Relaxed structures: amorphous SiO2/HfO2 with an oxide layer of 75% Zr and 25% W

Each slab has the added oxide between SiO2 below and HfO2 above. Learned potentials melted, quenched and relaxed it. DFT then relaxed only its middle, for up to 12 steps.

A slab (Hf24O114Si24W2Zr6), relaxed in r2SCAN:
170
Lattice="10.5 0 0 0 10.5 0 0 0 30" pbc="T T F"
O 1.223 1.496 5.51
O 0.797 4.043 5.502
O 8.543 4.627 5.478
O 10.306 6.548 5.5
O 5.775 4.204 5.739
O 3.434 2.932 5.794
O 0.224 9.252 5.838
Si 10.056 5 5.983
Si 1.808 2.898 6.118
Si 1.114 0.074 6.291
Si 7.151 4.893 6.302
O 6.842 6.506 6.334
O 2.092 7.518 6.331
O 2.669 10.062 6.344
Si 0.482 7.724 6.383
O 4.549 8.046 6.64
Si 4.738 3.371 6.696
Si 3.081 8.616 6.978
Si 5.918 7.465 7.271
O 5.706 2.26 7.467
O 10.038 4.964 7.614
O 0.391 0.531 7.659
O 7.397 4.171 7.749
O 8.363 1.619 7.844
O 1.788 3.089 7.756
O 6.677 8.809 7.753
O 4.088 4.281 7.893
O 0.072 7.45 7.958
Si 7.131 2.637 8.234
Si 9.507 0.617 8.466
O 2.691 8.867 8.544
Si 2.647 4.184 8.628
O 1.87 5.605 8.618
Si 0.286 5.98 8.639
O 5.611 6.534 8.564
O 8.942 9.605 8.571
Si 7.537 9.067 9.099
O 6.859 2.715 9.823
O 6.885 10.324 9.849
O 9.819 1.195 9.91
O 7.525 7.769 10.025
O 2.597 3.497 10.058
O 10.084 5.824 10.078
Si 6.442 6.534 10.079
Si 2.931 9.298 10.082
O 2.309 0.273 10.435
O 7.447 5.29 10.376
O 4.523 9.332 10.446
Si 8.955 5.088 11.006
Si 5.734 10.259 10.979
O 5.21 1.261 11.124
Si 5.929 2.696 11.128
O 9.236 3.5 11.096
O 2.233 8.223 11.064
Si 9.733 1.983 11.297
O 4.771 3.849 11.287
Si 3.195 3.488 11.533
O 5.589 6.773 11.462
O 0.741 2.015 11.832
Si 1.998 1.014 11.862
O 8.9 1.034 12.311
O 3.157 2.062 12.278
O 6.48 9.733 12.3
O 2.227 4.442 12.391
O 6.767 2.857 12.503
O 9.073 5.737 12.477
Zr 1.679 8.436 12.941
O 1.846 10.418 13.009
O 3.707 6.285 13.148
Si 5.313 6.519 13.071
Zr 8.316 9.808 13.063
O 10.165 8.608 13.155
O 6.193 5.221 13.529
Si 2.433 5.43 13.633
O 1.183 6.463 13.743
O 7.878 7.869 13.726
Si 6.328 3.653 13.831
Zr 9.545 6.786 14.074
O 5.49 7.593 14.273
O 4.912 3.155 14.464
O 2.835 8.464 14.544
O 7.48 3.223 14.923
O 7.633 10.326 14.895
O 2.734 4.556 14.985
O 9.988 4.85 15.067
O 3.419 1.253 15.438
Zr 6.887 8.351 15.458
W 3.525 3.007 15.764
O 7.65 5.722 15.918
Hf 3.318 9.685 15.865
O 9.11 7.926 15.969
O 9.52 2.279 16.101
W 8.67 4.316 16.131
O 5.342 9.745 16.179
Zr 7.661 1.316 16.444
O 1.529 10.18 16.725
O 1.869 2.864 16.806
O 4.58 3.303 17.138
O 9.045 0.134 17.18
Hf 0.394 1.254 17.184
O 7.546 3.143 17.422
O 7.069 8.451 17.543
O 3.503 8.476 17.558
O 9.536 4.656 17.82
Hf 9.128 8.655 17.802
O 6.593 0.625 18.326
O 3.164 5.337 18.265
O 0.38 7.605 18.252
Hf 5.313 9.452 18.272
Zr 1.663 4.183 18.642
O 6.618 5.567 18.711
Hf 1.865 9.008 18.723
O 3.459 0.079 18.795
O 0.591 2.285 18.923
O 0.131 10.196 18.864
Hf 4.823 4.557 19.1
Hf 8.059 4.126 19.202
O 3.221 3.192 19.661
O 8.655 7.782 19.675
O 6.204 3.121 19.755
O 5.64 8.336 19.85
O 8.714 2.47 20.102
Hf 6.941 1.308 20.239
O 0.948 5.194 20.206
Hf 10.485 6.942 20.246
Hf 10.235 1.073 20.332
Hf 3.37 1.323 20.317
Hf 6.814 6.867 20.298
O 1.511 8.155 20.462
O 8.537 5.429 20.722
O 8.532 0.064 20.776
O 1.647 0.466 20.826
O 5.149 0.494 20.774
O 5.168 5.533 20.78
O 3.351 1.432 22.419
O 6.856 1.432 22.419
O 10.344 1.436 22.424
O 3.36 6.687 22.424
O 6.855 6.685 22.428
O 10.354 6.688 22.433
O 3.355 4.159 22.61
O 6.854 4.157 22.619
O 10.352 4.162 22.622
O 3.351 9.407 22.618
O 6.854 9.404 22.62
O 10.35 9.407 22.625
Hf 1.6 0.024 22.907
Hf 5.103 0.021 22.901
Hf 8.6 0.024 22.908
Hf 1.605 5.278 22.908
Hf 5.105 5.276 22.907
Hf 8.602 5.277 22.914
Hf 3.353 2.689 24.001
Hf 6.851 2.685 24.005
Hf 10.351 2.689 24.009
Hf 3.353 7.938 24.011
Hf 6.852 7.937 24.015
Hf 10.352 7.94 24.018
O 1.6 1.397 24.375
O 5.103 1.393 24.37
O 8.598 1.394 24.381
O 1.606 3.837 24.43
O 5.099 3.835 24.431
O 8.6 3.836 24.438
O 1.611 6.646 24.383
O 5.104 6.643 24.384
O 8.601 6.645 24.39
O 1.602 9.089 24.439
O 5.102 9.087 24.434
O 8.6 9.088 24.442

A slab (Hf24O114Si24W2Zr6), relaxed in r2SCAN:
170
Lattice="10.5 0 0 0 10.5 0 0 0 30" pbc="T T F"
O 4.267 8.167 5.439
O 5.078 5.465 5.493
O 4.216 2.88 5.567
O 3.462 0.288 5.682
O 9.48 2.924 5.879
O 6.843 3.628 5.932
O 1.594 2.156 5.961
Si 5.203 6.975 6.118
O 1.657 8.867 6.078
Si 3.172 1.799 6.238
Si 5.261 3.991 6.193
O 6.788 7.422 6.221
Si 3.259 9.254 6.189
O 10.28 0.239 6.314
O 8.656 5.58 6.402
Si 0.085 1.847 6.51
Si 8.335 3.964 6.506
O 9.494 8.159 6.45
Si 0.212 9.227 6.802
Si 8.275 7.118 6.882
O 4.516 6.729 7.558
O 3.427 1.845 7.849
O 4.916 3.97 7.805
O 3.715 9.208 7.76
O 0.013 2.103 8.112
O 8.313 3.641 8.087
O 0.502 9.185 8.42
O 8.092 7.309 8.503
Si 3.869 7.798 8.558
Si 4.4 2.756 8.778
Si 9.313 2.744 8.98
O 2.362 7.375 8.986
O 5.733 1.923 9.173
Si 0.986 8.079 9.502
O 8.366 1.605 9.634
O 10.28 7.038 9.78
O 4.732 7.84 9.897
Si 8.678 7.149 9.986
O 3.789 3.274 10.14
O 10.005 3.754 10.053
Si 6.871 1.48 10.263
O 6.553 10.426 10.555
O 8.254 5.808 10.793
O 8.059 8.378 10.878
O 1.135 8.825 10.915
O 1.543 2.612 11.136
Si 0.385 3.719 11.41
Si 4.744 7.234 11.394
Si 3.096 2.757 11.501
O 5.791 6.027 11.513
Si 6.94 9.307 11.629
O 6.965 2.213 11.717
O 3.311 6.655 11.834
O 1.139 5.115 11.893
O 3.549 1.282 12.026
Si 7.267 5.765 12.073
O 5.483 8.545 12.11
Si 0.766 9.2 12.422
O 3.373 3.973 12.535
O 10.01 3.113 12.591
Si 2.585 5.407 12.646
O 10.312 10.474 12.568
O 7.3 4.442 12.923
O 2.252 9.473 13.038
O 7.788 6.957 13.096
O 7.278 9.804 13.117
Si 7.126 2.866 13.203
O 10.464 7.961 13.249
Si 2.933 0.435 13.295
Zr 10.291 1.532 13.811
O 1.808 1.327 14.012
O 5.779 2.545 14.021
O 4.238 0.103 14.228
O 2.59 5.824 14.197
O 8.322 2.504 14.289
O 5.09 7.166 14.269
W 9.162 7.225 14.352
Zr 5.814 8.995 14.376
O 9.383 5.492 14.509
O 0.444 3.373 15.296
O 7.826 8.182 15.341
O 9.7 0.596 15.527
Hf 5.006 1.606 15.513
O 3.349 3.019 15.478
Zr 3.774 6.647 15.652
O 6.315 0.088 15.805
Hf 8.931 3.884 15.866
O 7.051 4.392 15.961
O 10.062 7.428 16.005
O 4.588 8.638 16.236
W 1.925 3.411 16.419
O 2.157 7.726 16.412
O 1.838 5.213 16.791
O 4.831 5.443 16.945
O 1.327 1.814 17.06
O 4.059 0.53 17.174
O 5.378 2.796 17.237
Si 6 4.344 17.176
Hf 8.828 8.622 17.203
O 9.642 5.112 17.342
Zr 10.085 0.864 17.403
O 0.268 9.425 17.499
O 9.049 2.704 17.616
Hf 2.719 9.258 17.576
Hf 5.822 9.767 17.611
Hf 0.688 6.676 17.717
O 8.07 10.439 17.91
O 6.979 8.148 18.127
O 2.764 3.399 18.287
O 6.978 4.561 18.519
O 9.35 7.419 18.692
O 4.375 8.762 18.683
O 2.307 0.401 18.916
Hf 4.082 1.822 18.881
O 2.061 7.691 18.908
O 5.852 0.644 19.197
Zr 9.343 4.115 19.163
O 0.593 5.299 19.358
O 9.872 0.562 19.61
Hf 7.81 0.683 19.908
O 4.963 3.297 19.904
Zr 7.594 7.466 19.948
O 0.396 2.868 20.005
Hf 2.053 4.143 20.102
O 5.704 6.534 20.182
Hf 3.65 7.657 20.175
Hf 1.167 0.954 20.383
Hf 6.261 4.576 20.409
O 8.067 2.623 20.491
O 8.27 5.587 20.574
O 2.831 2.242 20.685
O 3.11 5.741 20.72
O 8.011 9.318 20.683
O 3.07 9.36 20.861
O 1.718 0.617 22.348
O 6.968 0.614 22.348
O 1.718 4.115 22.349
O 6.966 4.117 22.349
O 1.718 7.616 22.347
O 6.968 7.612 22.347
O 4.246 0.617 22.549
O 9.498 0.613 22.547
O 4.246 4.119 22.548
O 9.496 4.111 22.549
O 4.247 7.617 22.546
O 9.497 7.614 22.545
Hf 3.136 2.367 22.832
Hf 8.385 2.362 22.833
Hf 3.135 5.868 22.833
Hf 8.386 5.863 22.832
Hf 3.135 9.366 22.832
Hf 8.386 9.365 22.832
Hf 0.474 0.612 23.935
Hf 5.721 0.615 23.935
Hf 0.472 4.111 23.935
Hf 5.721 4.116 23.936
Hf 0.471 7.612 23.934
Hf 5.723 7.615 23.934
O 1.769 2.364 24.305
O 7.016 2.364 24.304
O 1.77 5.866 24.306
O 7.02 5.867 24.307
O 1.769 9.364 24.305
O 7.018 9.367 24.304
O 4.575 2.368 24.36
O 9.828 2.361 24.36
O 4.578 5.869 24.359
O 9.829 5.863 24.357
O 4.577 9.365 24.359
O 9.828 9.363 24.359

A slab (Hf24O114Si24W2Zr6), relaxed in r2SCAN:
170
Lattice="10.5 0 0 0 10.5 0 0 0 30" pbc="T T F"
O 6.141 0.869 5.406
O 4.824 8.987 5.527
O 6.362 3.542 5.633
O 5.346 5.989 5.584
O 8.602 1.873 5.693
O 3.577 0.885 6.026
Si 7.016 2.098 6.033
Si 4.957 0.007 6.134
O 0.947 1.643 6.167
O 10.083 3.88 6.156
O 9.335 6.486 6.217
Si 5.143 7.518 6.194
O 1.465 5.712 6.26
Si 9.977 2.309 6.502
Si 5.979 4.816 6.562
Si 10.425 5.354 6.712
O 6.708 7.78 6.674
Si 2.174 0.802 6.847
O 1.809 9.721 6.819
Si 7.979 6.825 7.092
O 3.753 7.246 7.057
O 7.331 5.355 7.282
Si 2.366 6.455 7.411
O 6.782 2.084 7.646
O 5.356 10.391 7.732
O 5.014 4.557 7.843
O 9.706 1.882 8.048
O 1.222 7.476 7.956
Si 1.21 9.049 8.166
O 10.347 5.186 8.328
O 2.41 1.189 8.443
O 8.545 7.534 8.412
O 10.334 9.829 8.441
Si 6.513 0.741 8.503
O 2.702 5.34 8.538
O 7.905 10.429 8.521
Si 9.359 0.531 8.882
Si 4.13 4.897 9.159
O 2.075 9.473 9.539
Si 2.345 0.546 9.945
O 6.051 1.375 9.916
Si 10.396 4.874 9.864
O 0.069 3.31 10.005
O 4.169 3.468 10.004
Si 8.414 7.073 9.965
O 4.591 6.109 10.082
O 8.942 5.496 10.346
O 6.873 7.223 10.348
O 9.29 1.009 10.423
O 3.707 0.92 10.712
Si 4.815 2.112 10.687
O 0.988 5.572 10.827
O 1.236 1.227 10.951
Si 10.356 2.079 11.024
O 9.35 7.955 10.967
Si 5.837 6.219 11.11
O 6.572 4.766 11.196
O 5.332 2.425 12.193
O 9.689 2.884 12.287
Si 1.321 5.717 12.392
Zr 8.049 4.427 12.466
O 5.378 6.782 12.527
Si 9.264 7.538 12.544
O 2.62 6.623 12.642
O 8.157 6.391 12.769
O 0.175 6.816 13.05
O 1.41 4.345 13.245
O 8.845 8.791 13.448
O 1.96 9.488 13.365
O 7.609 2.36 13.639
Si 6.006 2.753 13.635
O 6.319 4.382 13.768
O 0.082 0.897 13.974
Zr 2.277 7.714 14.22
Si 1.344 0.032 14.422
O 9.015 4.588 14.396
Zr 5.487 6.198 14.417
Hf 9.505 2.495 14.47
O 3.924 5.004 14.681
O 5.126 2.156 14.792
O 6.646 7.962 14.928
Si 8.078 8.682 14.902
O 2.405 1.019 15.078
Hf 2.252 4.254 15.131
O 3.996 7.613 15.107
O 1.392 6.115 15.414
O 7.927 10.149 15.502
O 0.971 9.288 15.6
Zr 9.88 5.769 15.802
O 9.182 7.732 15.753
O 0.306 3.694 15.88
O 4.531 9.772 16.073
Hf 4.059 1.231 16.177
O 9.218 1.799 16.302
O 5.643 6.44 16.615
O 3.026 3.105 16.666
W 5.108 8.171 16.817
W 0.154 8.81 17.245
Hf 7.843 0.593 17.251
O 5.943 1.188 17.252
O 9.032 5.044 17.482
O 0.324 7.126 17.692
Hf 10.032 3.162 17.783
O 6.43 8.938 17.823
O 9.184 9.62 17.831
O 3.489 0.944 18.176
O 3.93 7.96 18.175
O 8.147 2.47 18.288
O 1.206 9.629 18.387
O 0.836 1.794 18.534
O 1.179 4.427 18.492
Zr 2.644 2.903 18.684
O 4.726 3.033 18.93
Hf 5.279 0.993 19.118
O 8.182 7.478 19.103
O 7.415 0.347 19.407
Zr 8.425 5.575 19.421
O 9.585 3.82 19.864
Hf 7.063 8.759 19.96
Hf 1.139 0.444 20.12
O 6.869 4.503 20.121
O 5.203 9.729 20.06
Hf 8.125 2.325 20.234
Hf 3.816 8.268 20.234
O 3.002 4.292 20.299
Hf 1.141 5.264 20.334
O 2.525 1.716 20.628
Hf 4.992 3.953 20.596
O 2.462 9.554 20.61
O 9.732 1.211 20.749
O 9.905 6.288 20.67
O 2.482 6.747 20.697
O 5.885 7.259 20.653
O 6.065 2.054 20.772
O 0.896 2.997 22.358
O 4.389 2.999 22.356
O 7.897 2.996 22.355
O 0.894 8.246 22.353
O 4.389 8.249 22.353
O 7.897 8.247 22.35
O 0.899 0.47 22.547
O 4.397 0.474 22.547
O 7.899 0.472 22.548
O 0.9 5.719 22.549
O 4.397 5.723 22.547
O 7.899 5.721 22.542
Hf 2.647 1.591 22.84
Hf 6.149 1.589 22.839
Hf 9.649 1.588 22.84
Hf 2.647 6.84 22.839
Hf 6.149 6.838 22.834
Hf 9.65 6.838 22.835
Hf 0.899 4.253 23.942
Hf 4.397 4.256 23.939
Hf 7.9 4.255 23.935
Hf 0.898 9.502 23.937
Hf 4.397 9.505 23.937
Hf 7.899 9.501 23.936
O 2.647 2.963 24.312
O 6.147 2.964 24.307
O 9.649 2.961 24.31
O 2.645 8.213 24.308
O 6.148 8.212 24.302
O 9.647 8.21 24.305
O 2.649 0.155 24.366
O 6.148 0.153 24.365
O 9.649 0.151 24.367
O 2.65 5.406 24.369
O 6.151 5.404 24.362
O 9.647 5.404 24.364

A slab (Hf24O114Si24W2Zr6), relaxed in r2SCAN:
170
Lattice="10.5 0 0 0 10.5 0 0 0 30" pbc="T T F"
O 1.266 4.502 5.455
O 9.204 5.132 5.632
O 0.423 7.21 5.563
O 2.024 1.841 5.78
O 6.231 4.824 5.82
O 1.295 9.807 5.848
O 7.524 7.031 5.888
Si 0.225 5.643 6.019
O 9.134 9.117 6.003
O 6.347 9.361 5.97
O 3.734 3.728 6.164
Si 7.704 5.474 6.226
Si 2.143 3.384 6.284
Si 0.193 8.676 6.288
Si 7.675 8.526 6.45
O 3.873 10.435 6.372
Si 2.305 0.413 6.514
Si 4.957 4.532 6.848
Si 5.14 9.681 7.045
O 4.251 5.845 7.487
O 0.579 5.734 7.613
O 1.551 3.405 7.826
O 7.866 5.01 7.775
O 4.654 8.32 7.784
O 0.396 8.59 7.88
O 2.048 0.667 8.097
O 5.615 3.677 8.065
O 7.579 8.41 8.075
O 5.914 10.472 8.247
O 7.849 2.363 8.514
Si 7.139 3.821 8.594
Si 4.088 7.032 8.574
Si 1.022 4.642 8.738
O 2.556 7.418 8.924
Si 7.001 9.549 9.07
Si 1.189 8.236 9.228
O 8.351 10.465 9.335
Si 2.268 0.478 9.71
O 10.244 4.659 9.734
Si 8.008 1.445 9.892
O 2.22 4.626 9.873
O 4.865 6.712 9.913
O 1.388 9.646 10.033
O 6.928 4.366 10.104
O 0.357 7.258 10.19
O 3.721 0.126 10.375
O 1.883 1.954 10.37
O 6.461 8.759 10.357
Si 10.094 5.968 10.728
O 8.545 6.304 10.807
O 6.761 1.025 10.868
O 8.958 2.266 10.926
Si 2.481 3.368 10.86
Si 5.533 7.634 11.068
Si 7.349 5.349 11.312
O 4.012 3.44 11.367
O 6.327 6.474 11.882
O 4.416 8.503 11.854
Si 4.008 10.086 11.912
O 0.156 5.551 12.18
Si 6.857 0.489 12.447
Si 8.568 2.835 12.425
O 7.831 4.294 12.444
O 1.962 3.788 12.492
O 5.229 0.407 12.712
Si 3.749 3.993 12.905
O 7.487 9.616 12.935
O 2.838 10.474 12.919
O 10.013 3.066 13.112
O 7.603 1.771 13.173
Si 0.481 4.349 13.205
O 4.084 5.487 13.195
O 4.076 2.901 13.969
O 9.489 7.637 14.194
O 5.731 7.537 14.382
Zr 3.747 0.975 14.506
O 2.682 7.055 14.538
O 0.515 4.925 14.687
Zr 7.688 8.342 14.663
W 4.391 6.52 14.986
Zr 0.708 7.269 15.086
O 5.084 4.917 15.48
O 2.212 1.152 15.626
O 4.071 9.732 15.67
O 7.969 4.207 15.761
O 7.238 9.83 15.835
O 5.398 1.528 15.852
O 0.922 8.945 15.984
Zr 6.198 3.378 16.238
O 7.797 7.258 16.451
Zr 9.722 4.631 16.559
O 4.232 7.039 16.69
Hf 2.299 10.066 16.803
O 0.426 6.384 16.873
Hf 5.624 10.197 16.866
O 7.644 2.234 17.395
O 0.069 3.129 17.375
O 5.319 3.539 18.008
O 3.863 0.271 18.095
O 5.845 8.623 18.266
O 1.401 0.269 18.435
O 9.023 5.421 18.394
Zr 7.715 7.227 18.363
O 2.506 8.431 18.356
O 9.298 0.502 18.721
O 6.201 0.644 18.712
O 2.563 5.861 18.727
O 5.994 6.074 18.705
O 9.588 8.137 18.682
O 2.557 2.768 18.843
Hf 0.902 7.21 18.764
Hf 4.224 7.161 18.81
Hf 0.619 2.049 18.996
W 7.865 1.701 19.068
Hf 4.417 2.036 19.057
O 9.209 2.834 19.657
O 6.768 2.872 19.997
Hf 2.464 9.897 20.061
Hf 2.568 4.455 20.186
Hf 5.912 4.702 20.191
Hf 9.549 4.733 20.245
O 7.641 8.564 20.167
Hf 9.524 9.586 20.193
Hf 5.954 9.673 20.204
O 4.192 8.624 20.28
O 0.884 8.652 20.343
O 0.798 3.552 20.427
O 4.28 3.441 20.545
O 0.597 6.043 20.484
O 4.25 5.953 20.618
O 7.729 0.532 20.694
O 0.701 0.703 20.706
O 4.221 0.686 20.658
O 7.733 5.647 20.683
O 2.469 4.745 22.311
O 5.972 4.737 22.314
O 9.469 4.74 22.311
O 2.464 9.991 22.311
O 5.97 9.988 22.316
O 9.46 9.991 22.314
O 2.469 2.015 22.512
O 5.969 2.012 22.519
O 9.467 2.016 22.515
O 2.467 7.267 22.497
O 5.966 7.261 22.504
O 9.464 7.265 22.501
Hf 0.716 0.901 22.8
Hf 4.217 0.901 22.807
Hf 7.718 0.898 22.808
Hf 4.215 6.148 22.795
Hf 7.716 6.146 22.795
Hf 0.715 6.15 22.789
Hf 2.469 3.487 23.897
Hf 5.971 3.483 23.901
Hf 9.471 3.486 23.899
Hf 2.465 8.731 23.89
Hf 5.967 8.729 23.895
Hf 9.465 8.73 23.893
O 0.72 2.335 24.328
O 4.218 2.335 24.333
O 7.72 2.333 24.336
O 0.718 4.776 24.262
O 4.216 4.774 24.266
O 7.721 4.774 24.269
O 0.717 7.58 24.317
O 4.213 7.579 24.321
O 7.716 7.577 24.321
O 0.712 10.02 24.265
O 4.212 10.019 24.269
O 7.714 10.018 24.274

A slab (Hf24O114Si24W2Zr6), relaxed in r2SCAN:
170
Lattice="10.5 0 0 0 10.5 0 0 0 30" pbc="T T F"
O 4.432 2.27 5.413
O 1.666 3.479 5.53
O 6.175 0.134 5.698
O 7.003 2.709 5.831
O 9.395 3.806 5.757
Si 5.783 1.675 6.14
Si 3.135 2.977 6.146
O 8.606 9.774 6.082
O 7.207 5.324 6.373
O 6.801 7.912 6.355
O 0.163 8.031 6.405
Si 0.353 3.848 6.481
Si 7.929 3.869 6.484
Si 7.053 9.508 6.524
O 0.58 0.2 6.638
O 3.737 4.37 6.711
Si 10.016 9.482 6.821
O 2.503 6.864 6.858
O 0.433 5.36 7.098
O 2.725 1.775 7.151
Si 6.63 6.561 7.26
Si 0.928 6.899 7.311
Si 3.577 5.791 7.457
O 5.041 6.431 7.549
Si 1.262 1.297 7.641
O 0.365 2.667 7.628
O 5.627 1.62 7.775
O 8.175 3.65 8.07
O 6.676 9.743 8.097
O 9.646 9.429 8.39
O 7.392 6.573 8.705
Si 6.426 0.661 8.832
O 2.892 5.455 8.888
O 0.65 7.372 8.866
O 1.536 0.612 9.07
O 7.923 1.244 9.095
Si 7.984 2.835 9.439
Si 10.28 8.537 9.579
O 0.565 4.826 9.688
O 5.45 0.276 10.038
Si 2.108 4.995 10.201
Si 7.979 6.736 10.23
O 9.316 2.889 10.331
O 6.718 3.426 10.273
O 9.05 7.917 10.376
Si 1.626 0.126 10.595
O 2.49 3.442 10.612
Si 9.953 4.304 10.693
O 8.757 5.371 10.665
O 0.671 9.33 10.668
O 4.695 8.197 10.862
Si 4.669 9.809 11.065
O 3.124 10.279 11.09
O 5.096 5.373 11.262
O 6.922 7.096 11.387
O 1.089 1.326 11.54
Si 6.016 4.054 11.615
O 2.05 5.884 11.56
Si 1.64 2.803 11.841
Si 5.335 6.946 11.755
O 5.091 2.824 12.138
O 0.334 3.863 12.075
O 5.486 10.198 12.439
O 7.145 4.502 12.713
O 2.575 2.813 13.139
Zr 0.969 5.816 13.322
O 9.444 5.993 13.315
O 4.887 7.152 13.274
Si 4.172 2.733 13.481
Si 8.142 5.128 13.832
O 0.268 9.688 13.817
W 6.108 0.041 14.137
O 7.261 1.441 14.15
O 0.063 2.019 14.238
O 1.976 7.158 14.229
O 7.343 9.24 14.209
O 4.435 1.354 14.294
O 4.562 4.034 14.311
O 8.728 3.804 14.628
O 0.836 4.496 14.856
O 7.415 6.074 14.922
O 4.677 9.452 14.889
W 0.235 0.372 15.04
Zr 3.757 7.536 14.984
Si 10.223 3.398 15.134
Zr 8.098 7.857 15.562
O 1.813 0.436 15.889
O 9.204 0.187 15.983
O 6.087 0.542 16.121
Hf 7.712 1.758 16.218
O 4.2 6.096 16.174
Hf 3.848 0.18 16.309
Zr 4.783 4.221 16.261
O 9.812 7.951 16.512
O 9.898 2.815 16.62
O 3.076 8.723 16.616
O 6.608 3.322 16.726
O 3.529 2.749 16.774
O 6.826 8.339 16.874
O 4.151 10.24 18.212
O 7.929 1.509 18.269
O 1.386 4.287 18.438
O 4.909 4.537 18.402
O 1.478 6.962 18.472
Hf 10.18 7.976 18.474
O 1.486 1.764 18.591
O 8.379 6.778 18.558
Zr 10.302 3.097 18.737
O 8.458 4.03 18.727
Zr 3.037 8.404 18.708
O 4.915 2.037 18.836
Hf 3.109 3.083 18.782
O 4.912 7.438 18.775
Hf 6.566 3.211 18.902
Hf 6.872 8.186 18.865
O 1.031 9.466 18.877
O 8.748 9.315 19.15
Hf 8.186 0.509 20.026
O 6.429 9.85 19.954
Hf 1.485 0.464 20.1
Hf 4.766 0.489 20.068
Hf 8.461 5.536 20.14
Hf 1.44 5.667 20.061
Hf 4.849 5.827 20.068
O 10.047 1.508 20.343
O 3.185 4.543 20.251
O 6.568 4.602 20.346
O 10.259 4.425 20.362
O 3.137 9.738 20.366
O 3.076 7.047 20.532
O 10.166 7.012 20.462
O 3.074 1.812 20.55
O 6.698 1.853 20.576
O 6.71 7.049 20.578
O 1.372 0.633 22.203
O 4.873 0.637 22.203
O 8.38 0.632 22.203
O 1.371 5.883 22.204
O 4.87 5.885 22.202
O 8.38 5.884 22.203
O 1.372 3.161 22.399
O 4.868 3.164 22.396
O 8.369 3.161 22.401
O 1.368 8.411 22.402
O 4.868 8.412 22.399
O 8.366 8.41 22.401
Hf 3.119 2.049 22.686
Hf 10.12 2.048 22.686
Hf 6.618 2.051 22.687
Hf 3.117 7.3 22.688
Hf 6.616 7.3 22.689
Hf 10.117 7.298 22.689
Hf 1.371 4.634 23.788
Hf 4.869 4.635 23.786
Hf 8.372 4.635 23.788
Hf 1.369 9.885 23.788
Hf 4.869 9.886 23.788
Hf 8.369 9.884 23.788
O 3.119 0.68 24.159
O 6.621 0.68 24.157
O 10.121 0.678 24.161
O 3.121 3.489 24.212
O 6.617 3.49 24.212
O 10.121 3.488 24.21
O 3.119 5.931 24.161
O 6.62 5.929 24.158
O 10.121 5.929 24.163
O 3.119 8.74 24.213
O 6.615 8.739 24.216
O 10.116 8.738 24.213
